Relaxed structures from a DFT study of interstitial F in amorphous In-Ga-Zn oxide (In:Ga:Zn = 3:1:2)

They can include metastable forms and reference structures, such as a clean host or a free molecule. Learned potentials proposed many of the starting structures, and made any amorphous part.

A periodic cell (FGa12In36O96Zn24, charge -1), relaxed in r2SCAN:
169
Lattice="13.0138 0 0 0 13.0138 0 0 0 13.0138" pbc="T T T"
O 12.261 2.785 0.046
Zn 7.368 7.483 0.025
O 2.162 0.772 0.082
O 10.767 0.045 0.337
O 3.39 3.161 0.37
In 5.387 4.226 0.424
In 8.671 4.262 0.374
O 7.567 12.911 0.435
O 4.718 9.677 0.492
O 4.65 12.928 0.541
O 1.973 8.134 0.601
Zn 10.216 9.072 0.724
In 1.381 10.069 0.969
Zn 12.046 11.9 1.228
Ga 9.234 12.597 1.177
O 6.983 3.087 1.27
In 1.09 6.41 1.333
O 12.422 5.107 1.398
O 9.56 10.763 1.369
Zn 10.786 6.139 1.533
Zn 2.845 12.956 1.681
Ga 12.384 3.269 1.818
O 4.656 7.212 1.821
O 7.409 8.342 1.762
Zn 6.151 12.735 1.817
O 9.097 5.279 2.217
O 12.566 10.164 2.169
O 10.318 7.844 2.333
In 5.468 9.076 2.267
O 2.625 11.136 2.285
In 2.764 3.276 2.35
Zn 8.232 10.097 2.486
O 4.808 4.325 2.56
O 2.405 5.335 2.555
O 0.825 2.681 2.696
O 10.857 2.819 2.739
O 6.463 10.988 2.714
O 12.651 12.928 2.788
O 9.229 0.208 2.92
O 3.185 1.28 3.042
Ga 4.645 6.081 3.25
O 0.344 7.079 3.18
O 6.144 0.913 3.327
In 6.273 3.066 3.306
In 8.334 7.199 3.264
In 12.041 8.6 3.48
In 11.062 0.941 3.665
Zn 1.151 1.083 3.833
In 9.686 4.104 3.914
O 6.347 6.455 4.036
O 4.605 9.327 4.142
Zn 12.868 11.412 4.073
O 8.183 9.251 4.264
In 2.854 10.673 4.327
O 7.99 3.002 4.393
In 7.99 0.778 4.527
In 1.588 6.02 4.454
O 0.771 9.662 4.517
O 3.634 6.513 4.746
In 4.457 0.835 4.773
O 8.907 5.929 4.832
In 6.356 10.63 4.827
O 1.552 12.272 4.852
O 12.596 1.453 5.139
O 4.949 2.922 5.114
O 11.349 4.674 5.143
O 11.158 11.651 5.074
O 10.934 8.376 5.249
O 1.429 4.178 5.312
O 4.53 11.78 5.298
O 9.818 1.404 5.517
In 9.684 10.207 5.504
O 8.035 11.74 5.484
O 2.605 1.559 5.693
Zn 7.098 5.789 5.67
Zn 3.14 3.439 5.806
In 4.387 8.101 5.889
O 6.437 0.785 6.044
In 12.684 3.335 6.081
In 10.467 6.38 6.07
O 1.079 7.205 6.2
Ga 1.028 9.056 6.208
O 2.852 9.62 6.324
Ga 1.704 0.181 6.484
In 11.251 0.204 6.601
O 6.03 9.466 6.59
In 6.033 2.548 7.043
O 6.61 4.522 7.047
Zn 9.628 2.643 7.115
O 7.739 6.909 7.194
O 9.226 9.391 7.389
In 7.691 12.669 7.425
O 0.127 12.778 7.361
O 3.546 4.26 7.471
O 9.68 4.548 7.516
Ga 7.49 8.675 7.5
O 12.871 9.488 7.547
In 4.31 11.143 7.458
O 11.566 2.155 7.688
Ga 0.366 6.496 7.717
O 2.958 12.686 7.73
O 0.045 4.658 7.84
O 11.553 6.88 7.785
O 4.567 7.255 7.757
O 9.724 12.317 7.77
Zn 4.977 5.408 7.887
O 8.039 1.792 8.007
Zn 11.029 8.791 8.089
O 6.007 11.974 8.429
O 1.332 2.179 8.607
In 7.919 5.298 8.627
In 0.271 11.196 8.615
O 4.967 1.951 8.736
In 1.972 4.199 8.766
Zn 3.006 1.205 9.009
O 1.68 6.507 9.046
Zn 3.233 7.721 9
In 11.092 4.992 9.059
O 3.778 9.857 9.066
Ga 12.605 1.999 9.293
O 7.125 8.934 9.297
O 5.944 5.045 9.607
Zn 10.138 12.258 9.676
Zn 5.413 0.231 9.833
O 9.393 6.058 9.843
Ga 8.392 1.771 9.854
O 11.735 11.272 9.911
O 1.723 11.542 9.946
F 8.174 3.579 10.044
O 10.675 8.759 10.004
O 10.054 1.127 10.117
Zn 5.005 3.309 10.155
O 11.847 3.435 10.278
In 5.399 9.352 10.348
O 3.087 3.712 10.405
In 8.76 9.396 10.422
O 0.835 8.96 10.539
O 12.168 6.137 10.575
Ga 2.433 9.937 10.598
O 7.107 0.799 10.715
O 3.668 0.6 10.778
O 12.74 0.873 10.754
Zn 0.876 7.064 10.875
O 3.425 8.28 10.906
O 8.915 11.334 10.883
Zn 5.898 6.052 11.174
In 12.124 9.853 11.332
O 5.641 11.226 11.29
In 10.421 7.069 11.37
Zn 7.379 12.082 11.646
In 1.271 12.728 11.592
O 5.948 7.888 11.748
In 10.982 1.576 11.941
O 5.449 2.571 11.98
Zn 2.725 4.528 12.055
In 12.295 4.607 12.08
O 8.916 8.34 12.246
O 2.692 10.86 12.247
O 1.185 5.655 12.299
Ga 3.825 1.497 12.424
O 9.062 2.472 12.444
O 4.287 5.683 12.359
Zn 7.212 1.765 12.64
O 10.355 5.427 12.71
O 11.671 8.354 12.69
O 0.092 11.242 12.7
Ga 4.43 11.288 12.699
O 7.079 5.518 12.772
In 3.955 7.727 12.891

A periodic cell (FGa12In36O96Zn24, charge -1), relaxed in HSE06:
169
Lattice="13.0138 0 0 0 13.0138 0 0 0 13.0138" pbc="T T T"
O 2.177 0.748 0.047
O 12.225 2.815 0.039
Zn 7.35 7.489 0.027
O 10.767 0.046 0.351
O 3.392 3.144 0.369
In 5.378 4.215 0.431
In 8.659 4.279 0.383
O 7.576 12.918 0.445
O 4.7 9.665 0.518
O 4.651 12.909 0.542
O 1.971 8.121 0.61
Zn 10.2 9.07 0.722
In 1.392 10.058 0.969
Zn 12.04 11.882 1.242
Ga 9.236 12.599 1.19
O 6.973 3.102 1.277
In 1.098 6.394 1.337
O 12.418 5.121 1.397
O 9.552 10.766 1.379
Zn 10.778 6.145 1.523
Zn 2.86 12.953 1.667
Ga 12.377 3.287 1.81
O 4.654 7.215 1.832
O 7.4 8.333 1.776
Zn 6.156 12.728 1.819
O 9.099 5.283 2.226
O 12.581 10.141 2.159
In 2.753 3.262 2.334
O 10.326 7.847 2.332
In 5.462 9.069 2.279
O 2.608 11.135 2.29
O 2.386 5.302 2.548
Zn 8.217 10.091 2.486
O 0.82 2.658 2.649
O 4.808 4.319 2.565
O 6.455 10.978 2.728
O 10.866 2.84 2.755
O 12.615 12.915 2.811
O 9.24 0.219 2.929
O 3.173 1.28 3.043
O 0.372 7.07 3.187
O 6.144 0.914 3.329
In 6.269 3.058 3.304
Ga 4.688 6.078 3.252
In 8.344 7.202 3.27
In 12.071 8.589 3.459
In 11.06 0.972 3.668
Zn 1.132 1.077 3.818
In 9.676 4.114 3.914
O 6.386 6.42 4.024
O 4.607 9.338 4.148
Zn 12.857 11.412 4.1
O 8.195 9.243 4.261
In 2.853 10.679 4.326
O 7.997 3 4.366
In 1.622 6.012 4.449
In 7.998 0.781 4.521
O 0.773 9.667 4.52
O 3.655 6.533 4.725
In 4.455 0.838 4.764
O 8.94 5.956 4.847
In 6.348 10.638 4.834
O 1.556 12.273 4.841
O 12.595 1.462 5.136
O 4.956 2.905 5.114
O 11.346 4.653 5.139
O 11.152 11.619 5.111
O 10.966 8.368 5.216
O 1.427 4.17 5.29
O 4.528 11.791 5.302
O 9.824 1.391 5.516
In 9.681 10.186 5.489
O 8.03 11.73 5.478
O 2.627 1.542 5.716
Zn 7.126 5.793 5.683
Zn 3.137 3.423 5.827
In 4.367 8.119 5.894
O 6.469 0.793 6.031
In 10.549 6.393 6.011
In 12.692 3.333 6.076
O 1.084 7.203 6.189
Ga 1.026 9.055 6.205
O 2.847 9.628 6.314
Ga 1.708 0.163 6.473
In 11.245 0.191 6.601
O 6.024 9.472 6.585
In 6.053 2.542 7.027
O 6.617 4.505 7.046
Zn 9.646 2.634 7.133
O 7.638 6.908 7.238
O 9.228 9.352 7.349
O 0.125 12.753 7.333
In 7.703 12.67 7.406
O 3.522 4.302 7.462
O 9.683 4.538 7.53
Ga 7.479 8.682 7.507
In 4.315 11.153 7.468
O 12.89 9.491 7.558
O 11.581 2.138 7.686
Ga 0.384 6.484 7.704
O 4.527 7.256 7.74
O 2.935 12.658 7.737
O 0.06 4.652 7.824
O 11.569 6.871 7.759
O 9.72 12.332 7.784
Zn 4.989 5.415 7.88
O 8.049 1.78 8.01
Zn 11.031 8.781 8.091
O 6.011 12.005 8.401
O 1.331 2.184 8.639
In 7.922 5.295 8.622
In 0.275 11.204 8.613
O 4.968 1.979 8.703
In 1.975 4.194 8.765
Zn 2.998 1.188 9.006
In 11.088 5.01 9.047
O 1.668 6.503 9.048
Zn 3.223 7.718 9.011
O 3.786 9.875 9.078
Ga 12.601 2.018 9.308
O 7.13 8.995 9.298
O 5.953 5.058 9.604
Zn 10.147 12.262 9.692
Zn 5.441 0.281 9.797
Ga 8.397 1.769 9.849
O 9.392 6.056 9.834
O 11.748 11.268 9.912
F 8.168 3.569 10.046
O 10.652 8.768 9.998
O 1.697 11.545 9.971
O 10.051 1.134 10.148
Zn 4.998 3.318 10.146
O 11.856 3.469 10.258
O 3.089 3.745 10.399
In 5.397 9.347 10.354
In 8.755 9.411 10.439
O 12.146 6.15 10.576
O 0.846 8.957 10.552
Ga 2.436 9.944 10.603
O 7.116 0.809 10.72
O 3.714 0.616 10.755
O 12.723 0.894 10.773
Zn 0.863 7.054 10.871
O 3.435 8.289 10.909
O 8.914 11.338 10.89
Zn 5.888 6.037 11.191
In 12.135 9.846 11.317
O 5.66 11.184 11.323
In 10.403 7.076 11.358
Zn 7.374 12.09 11.649
In 1.218 12.719 11.607
O 5.936 7.883 11.744
In 10.963 1.577 11.968
O 5.449 2.579 11.984
Zn 2.724 4.526 12.063
In 12.271 4.622 12.07
O 8.9 8.337 12.236
O 1.166 5.64 12.303
O 2.696 10.847 12.252
Ga 3.833 1.487 12.405
O 4.282 5.682 12.387
O 9.066 2.494 12.477
Zn 7.221 1.778 12.647
O 10.34 5.443 12.705
O 11.64 8.373 12.661
O 0.091 11.226 12.709
Ga 4.431 11.269 12.703
O 7.068 5.515 12.788
In 3.954 7.728 12.898
